Relaxed structures from a DFT study of the etch step CF4(g) → CF3 (on 1 Ni) + F (on 1 Si) (CF4 breaking its C-F bond) on bare NiSi(010), in the setting Pnma, whose b is the shortest axis

They can include metastable forms and reference structures, such as a clean host or a free molecule. Learned potentials proposed many of the starting structures, and made any amorphous part.

A slab (CF4Ni40Si40), relaxed in r2SCAN+rVV10 with the first 32 atoms held:
85
Lattice="10.1792 0 0 0 11.0949 0 0 0 25" pbc="T T F"
Si 4.181 0.468 6
Si 9.271 0.468 6
Si 1.636 2.305 6
Si 6.726 2.305 6
Ni 5.048 3.819 6
Ni 10.138 3.819 6
Ni 2.503 4.502 6
Ni 7.593 4.502 6
Si 4.181 6.016 6
Si 9.271 6.016 6
Si 1.636 7.853 6
Si 6.726 7.853 6
Ni 5.048 9.367 6
Ni 10.138 9.367 6
Ni 2.503 10.049 6
Ni 7.593 10.049 6
Ni 2.586 1.045 7.674
Ni 7.676 1.045 7.674
Ni 0.041 1.728 7.674
Ni 5.131 1.728 7.674
Si 3.453 3.242 7.674
Si 8.543 3.242 7.674
Si 0.908 5.079 7.674
Si 5.998 5.079 7.674
Ni 2.586 6.593 7.674
Ni 7.676 6.593 7.674
Ni 0.041 7.276 7.674
Ni 5.131 7.276 7.674
Si 3.453 8.79 7.674
Si 8.543 8.79 7.674
Si 0.908 10.626 7.674
Si 5.998 10.626 7.674
Si 9.268 5.85 9.194
Si 4.181 5.851 9.195
Si 1.635 8.019 9.195
Si 6.723 8.017 9.195
Si 4.163 0.572 9.425
Si 9.254 0.571 9.425
Si 1.62 2.202 9.427
Si 6.709 2.203 9.424
Ni 5.028 3.723 9.367
Ni 10.118 3.722 9.369
Ni 2.472 4.402 9.355
Ni 7.56 4.403 9.353
Ni 5.016 9.466 9.355
Ni 10.107 9.468 9.358
Ni 2.483 10.147 9.368
Ni 7.573 10.146 9.367
Ni 2.581 6.606 10.628
Ni 7.669 6.604 10.629
Ni 0.035 7.262 10.626
Ni 5.125 7.263 10.632
Si 0.877 5.159 10.907
Si 5.967 5.156 10.91
Si 3.42 8.711 10.911
Si 8.509 8.707 10.907
Si 3.492 3.322 11.163
Si 8.573 3.321 11.163
Si 0.95 10.547 11.168
Si 6.035 10.549 11.161
Ni 2.539 1.103 11.26
Ni 7.625 1.106 11.254
Ni 5.084 1.671 11.253
Ni 10.171 1.672 11.255
Ni 2.463 4.945 12.516
Ni 7.551 4.943 12.52
Ni 5.008 8.928 12.516
Ni 10.095 8.925 12.512
Si 1.58 2.779 12.605
Si 6.671 2.774 12.622
Ni 4.968 4.197 12.61
Ni 10.055 4.197 12.604
Si 4.263 6.421 12.587
Si 9.351 6.421 12.583
Si 1.712 7.441 12.581
Si 6.805 7.444 12.586
Ni 2.424 9.666 12.618
Ni 7.509 9.668 12.607
Si 4.129 11.093 12.607
Si 9.209 11.091 12.598
F 0.689 0.951 15.519
F 1.83 10.207 15.536
F 2.826 1.009 15.842
C 1.718 0.322 16.069
F 1.521 0.212 17.371

A slab (CF4Ni40Si40), relaxed in r2SCAN+rVV10 with the first 32 atoms held:
85
Lattice="10.1792 0 0 0 11.0949 0 0 0 25" pbc="T T F"
Si 4.181 0.468 6
Si 9.271 0.468 6
Si 1.636 2.305 6
Si 6.726 2.305 6
Ni 5.048 3.819 6
Ni 10.138 3.819 6
Ni 2.503 4.502 6
Ni 7.593 4.502 6
Si 4.181 6.016 6
Si 9.271 6.016 6
Si 1.636 7.853 6
Si 6.726 7.853 6
Ni 5.048 9.367 6
Ni 10.138 9.367 6
Ni 2.503 10.049 6
Ni 7.593 10.049 6
Ni 2.586 1.045 7.674
Ni 7.676 1.045 7.674
Ni 0.041 1.728 7.674
Ni 5.131 1.728 7.674
Si 3.453 3.242 7.674
Si 8.543 3.242 7.674
Si 0.908 5.079 7.674
Si 5.998 5.079 7.674
Ni 2.586 6.593 7.674
Ni 7.676 6.593 7.674
Ni 0.041 7.276 7.674
Ni 5.131 7.276 7.674
Si 3.453 8.79 7.674
Si 8.543 8.79 7.674
Si 0.908 10.626 7.674
Si 5.998 10.626 7.674
Si 4.181 5.852 9.196
Si 9.269 5.852 9.196
Si 1.634 8.017 9.196
Si 6.725 8.016 9.196
Si 4.163 0.57 9.424
Si 9.254 0.572 9.426
Si 1.619 2.203 9.426
Si 6.709 2.204 9.424
Ni 5.029 3.724 9.368
Ni 10.118 3.723 9.367
Ni 2.472 4.404 9.353
Ni 7.562 4.404 9.354
Ni 5.017 9.465 9.355
Ni 10.107 9.466 9.356
Ni 2.483 10.145 9.368
Ni 7.574 10.145 9.365
Ni 2.582 6.605 10.629
Ni 7.671 6.607 10.634
Ni 0.035 7.261 10.631
Ni 5.126 7.263 10.633
Si 0.879 5.155 10.909
Si 5.968 5.157 10.91
Si 3.421 8.711 10.911
Si 8.511 8.711 10.909
Ni 5.085 1.674 11.249
Si 3.484 3.319 11.162
Si 8.576 3.32 11.163
Si 6.038 10.549 11.159
Si 0.943 10.551 11.165
Ni 2.539 1.103 11.256
Ni 7.629 1.104 11.251
Ni 10.173 1.672 11.255
Ni 2.462 4.941 12.519
Ni 7.552 4.941 12.52
Ni 5.008 8.931 12.515
Ni 10.095 8.929 12.512
Si 4.132 0.002 12.604
Si 9.211 0.001 12.613
Si 1.582 2.77 12.624
Si 6.671 2.772 12.619
Ni 4.967 4.194 12.605
Ni 10.057 4.193 12.606
Si 4.262 6.419 12.587
Si 9.354 6.417 12.587
Si 1.713 7.445 12.578
Si 6.803 7.446 12.589
Ni 2.424 9.674 12.609
Ni 7.51 9.67 12.61
F 1.754 10.439 15.399
F 2.863 8.657 15.926
F 0.704 8.666 16.063
C 1.8 9.389 16.216
F 1.882 9.815 17.465
